Relaxed crystal structures

CaRu6P4 (P-6m2), relaxed in r2SCAN:
{"group": "P-6m2", "cell": {"a": 6.951, "c": 3.659}, "sites": [["Ca", "1a", 0, 0, 0], ["Ru", "3j", 0.5369, 0.4631, 0], ["Ru", "3k", 0.2006, 0.7994, 0.5], ["P", "1c", "1/3", "2/3", 0], ["P", "3k", 0.812, 0.188, 0.5]]}

ThRu6P4 (P-6m2), relaxed in r2SCAN:
{"group": "P-6m2", "cell": {"a": 6.902, "c": 3.798}, "sites": [["Th", "1a", 0, 0, 0], ["Ru", "3j", 0.533, 0.467, 0], ["Ru", "3k", 0.1996, 0.8004, 0.5], ["P", "1c", "1/3", "2/3", 0], ["P", "3k", 0.8053, 0.1947, 0.5]]}

CaRu3Rh3P4 (P-6m2), relaxed in r2SCAN:
{"group": "P-6m2", "cell": {"a": 6.901, "c": 3.716}, "sites": [["Ca", "1a", 0, 0, 0], ["Ru", "3j", 0.5332, 0.4668, 0], ["Rh", "3k", 0.1972, 0.8028, 0.5], ["P", "1c", "1/3", "2/3", 0], ["P", "3k", 0.8065, 0.1935, 0.5]]}

SrRu6P4 (P-6m2), relaxed in r2SCAN:
{"group": "P-6m2", "cell": {"a": 6.982, "c": 3.705}, "sites": [["Sr", "1a", 0, 0, 0], ["Ru", "3j", 0.5367, 0.4633, 0], ["Ru", "3k", 0.2027, 0.7973, 0.5], ["P", "1c", "1/3", "2/3", 0], ["P", "3k", 0.8083, 0.1917, 0.5]]}

NaRu6P4 (P-6m2), relaxed in r2SCAN:
{"group": "P-6m2", "cell": {"a": 7.013, "c": 3.532}, "sites": [["Na", "1a", 0, 0, 0], ["Ru", "3j", 0.5384, 0.4616, 0], ["Ru", "3k", 0.1986, 0.8014, 0.5], ["P", "1c", "1/3", "2/3", 0], ["P", "3k", 0.8143, 0.1857, 0.5]]}

CaRu6SiP3 (P-6m2), relaxed in r2SCAN:
{"group": "P-6m2", "cell": {"a": 7.021, "c": 3.619}, "sites": [["Ca", "1a", 0, 0, 0], ["Ru", "3j", 0.5389, 0.4611, 0], ["Ru", "3k", 0.1979, 0.8021, 0.5], ["Si", "1c", "1/3", "2/3", 0], ["P", "3k", 0.8113, 0.1887, 0.5]]}

CaTc3Rh3P4 (P-6m2), relaxed in PBEsol:
{"group": "P-6m2", "cell": {"a": 6.915, "c": 3.7}, "sites": [["Ca", "1a", 0, 0, 0], ["Tc", "3j", 0.5354, 0.4646, 0], ["Rh", "3k", 0.1977, 0.8023, 0.5], ["P", "1c", "1/3", "2/3", 0], ["P", "3k", 0.8088, 0.1912, 0.5]]}

NaTc3Rh3P4 (P-6m2), relaxed in PBEsol:
{"group": "P-6m2", "cell": {"a": 6.971, "c": 3.598}, "sites": [["Na", "1a", 0, 0, 0], ["Tc", "3j", 0.5368, 0.4632, 0], ["Rh", "3k", 0.1974, 0.8026, 0.5], ["P", "1c", "1/3", "2/3", 0], ["P", "3k", 0.8124, 0.1876, 0.5]]}

ZrRu6P4 (P-6m2), relaxed in PBEsol:
{"group": "P-6m2", "cell": {"a": 6.799, "c": 3.697}, "sites": [["Zr", "1a", 0, 0, 0], ["Ru", "3j", 0.5335, 0.4665, 0], ["Ru", "3k", 0.1961, 0.8039, 0.5], ["P", "1c", "1/3", "2/3", 0], ["P", "3k", 0.8096, 0.1904, 0.5]]}

CaCo3Ru3P4 (P-6m2), relaxed in PBEsol:
{"group": "P-6m2", "cell": {"a": 6.643, "c": 3.618}, "sites": [["Ca", "1a", 0, 0, 0], ["Ru", "3j", 0.5309, 0.4691, 0], ["Co", "3k", 0.2023, 0.7977, 0.5], ["P", "1c", "1/3", "2/3", 0], ["P", "3k", 0.8127, 0.1873, 0.5]]}

MgTc3Co3P4 (P-6m2), relaxed in PBEsol:
{"group": "P-6m2", "cell": {"a": 6.733, "c": 3.496}, "sites": [["Mg", "1a", 0, 0, 0], ["Tc", "3j", 0.5329, 0.4671, 0], ["Co", "3k", 0.1964, 0.8036, 0.5], ["P", "1c", "1/3", "2/3", 0], ["P", "3k", 0.8202, 0.1798, 0.5]]}

CaTc3Co3P4 (P-6m2), relaxed in r2SCAN:
{"group": "P-6m2", "cell": {"a": 6.738, "c": 3.632}, "sites": [["Ca", "1a", 0, 0, 0], ["Tc", "3j", 0.5324, 0.4676, 0], ["Co", "3k", 0.2025, 0.7975, 0.5], ["P", "1c", "1/3", "2/3", 0], ["P", "3k", 0.8162, 0.1838, 0.5]]}
